Relaxed surfaces of NaBiSe2 (R-3m)

Miller indices refer to the conventional cell with roughly a = 4.2 Å, c = 21.1 Å. A slab's termination, or an adsorbate's site, needn't be the most stable one. Unless it was free, the lattice is the bulk crystal's, which may come from another functional.

A (10-14) slab (5 Bi, 5 Na and 10 Se atoms), relaxed in r2SCAN:
20
Lattice="4.2005 0 0 0 8.5569 0 0 0 26.8867" pbc="T T F"
Se 0 4.602 7.445
Se 0 0.225 7.535
Na 2.1 2.381 7.494
Bi 2.1 6.535 7.58
Bi 0 0.242 10.338
Se 2.1 6.624 10.306
Na 0 4.443 10.418
Se 2.1 2.249 10.485
Se 0 0.127 13.441
Bi 2.1 2.216 13.443
Se 0 4.306 13.445
Na 2.1 6.495 13.443
Se 2.1 2.184 16.401
Bi 0 4.191 16.548
Na 0 8.547 16.469
Se 2.1 6.366 16.581
Bi 2.1 6.455 19.306
Na 2.1 2.052 19.393
Se 0 4.208 19.352
Se 0 8.388 19.442

A (10-17) slab (14 Bi, 14 Na and 28 Se atoms), relaxed in r2SCAN:
56
Lattice="8.4009 0 0 -2.1002 11.0336 0 0 0 31.0891" pbc="T T F"
Na 6.301 10.716 7.591
Se -0.011 8.907 8.047
Se 4.213 8.904 8.047
Bi 6.298 6.941 8.712
Bi 2.096 6.727 8.751
Se 0.027 4.882 9.116
Se 4.176 4.901 9.142
Na 2.114 2.93 9.857
Na 6.286 2.951 9.86
Se -0.007 0.766 10.26
Se 4.206 0.753 10.338
Bi 0.013 9.781 10.707
Bi 4.189 9.788 10.708
Se 2.091 7.695 11.321
Se 6.307 7.698 11.335
Na -0.005 5.544 12.009
Na 4.205 5.556 12.03
Se 2.096 3.478 12.732
Se 6.305 3.478 12.728
Bi 4.201 1.421 13.207
Bi 0.001 1.458 13.282
Se 0 10.475 13.729
Se 4.2 10.474 13.729
Na 2.104 8.426 14.437
Na 6.297 8.43 14.438
Se -0.001 6.321 15.027
Se 4.201 6.285 14.985
Bi 2.132 4.276 15.543
Bi 6.269 4.28 15.546
Se 0.001 2.235 16.063
Se 4.2 2.27 16.104
Na 2.104 0.126 16.651
Na 6.297 0.13 16.652
Se 2.1 9.115 17.36
Se 6.3 9.114 17.36
Bi -0.001 7.098 17.807
Bi 4.2 7.134 17.883
Se 2.096 5.078 18.361
Se 6.305 5.077 18.357
Na 0.005 3.011 19.08
Na 4.196 3 19.059
Se 2.094 0.857 19.754
Se 6.31 0.86 19.768
Bi 2.112 9.802 20.381
Bi 6.287 9.808 20.382
Se 0.007 7.789 20.829
Se 4.194 7.802 20.751
Na 2.115 5.605 21.229
Na 6.287 5.625 21.232
Se 4.225 3.654 21.947
Se -0.027 3.673 21.973
Bi 6.305 1.828 22.338
Bi 2.103 1.614 22.377
Se 2.088 10.685 23.042
Se 6.311 10.682 23.043
Na 0 8.873 23.498

A (21-34) slab (8 Bi, 8 Na and 16 Se atoms), relaxed in r2SCAN:
32
Lattice="7.4549 0 0 2.3667 10.8585 0 0 0 24.1698" pbc="T T F"
Se 4.963 2.18 7.446
Se 2.534 7.646 7.486
Bi 3.899 4.846 7.63
Na 8.739 10.358 7.578
Se 1.375 0.496 8.716
Na 7.358 3.141 8.811
Se 6.093 5.884 8.75
Bi 4.578 8.728 8.833
Bi 3.802 1.537 9.891
Se 2.508 4.343 9.895
Na 8.642 7.091 9.986
Se 7.39 9.84 10.177
Na 0.052 0.084 11.354
Se 6.125 2.754 11.445
Se 3.703 8.204 11.421
Bi 4.974 5.275 11.478
Se 2.513 1.05 12.724
Se 7.302 6.459 12.749
Bi 6.031 9.388 12.692
Na 1.131 3.721 12.816
Se 3.615 4.823 13.993
Na 2.363 7.572 14.184
Bi 4.836 2.267 14.279
Se 8.497 10.32 14.275
Bi 6.427 5.935 15.336
Na 1.28 0.663 15.358
Se 4.912 8.779 15.42
Se 7.264 3.308 15.454
Bi 7.106 9.816 16.54
Na 2.266 4.304 16.592
Se 3.675 1.624 16.724
Se 8.471 7.017 16.684

A (10-11) slab (8 Bi, 8 Na and 16 Se atoms), relaxed in r2SCAN:
32
Lattice="7.4549 0 0 2.3667 8.0607 0 0 0 29.1603" pbc="T T F"
Bi 5.348 5.006 7.642
Se 6.184 2.593 8.338
Se 7.407 6.491 8.367
Na 0.079 0.063 9.239
Na 8.616 3.961 9.338
Se 3.744 5.48 9.788
Se 2.534 1.449 10.162
Bi 4.875 2.806 10.938
Bi 6.14 7.054 10.947
Se 6.119 0.385 11.793
Se 7.323 4.441 11.979
Na 1.221 1.855 12.787
Na 2.356 5.855 12.865
Se 4.875 7.279 13.631
Se 3.729 3.324 13.666
Bi 6.11 4.773 14.481
Bi 4.895 0.751 14.679
Se 7.276 2.2 15.494
Se 8.497 6.306 15.529
Na 3.561 7.73 16.295
Na 2.329 3.67 16.374
Se 3.682 1.083 17.181
Se 4.886 5.14 17.367
Bi 6.131 2.718 18.222
Bi 7.232 6.531 18.213
Se 8.471 4.075 18.998
Se 7.261 0.045 19.372
Na 2.389 1.564 19.822
Na 3.471 5.462 19.921
Se 4.822 2.931 20.823
Se 5.965 7.094 20.793
Bi 5.657 0.519 21.518
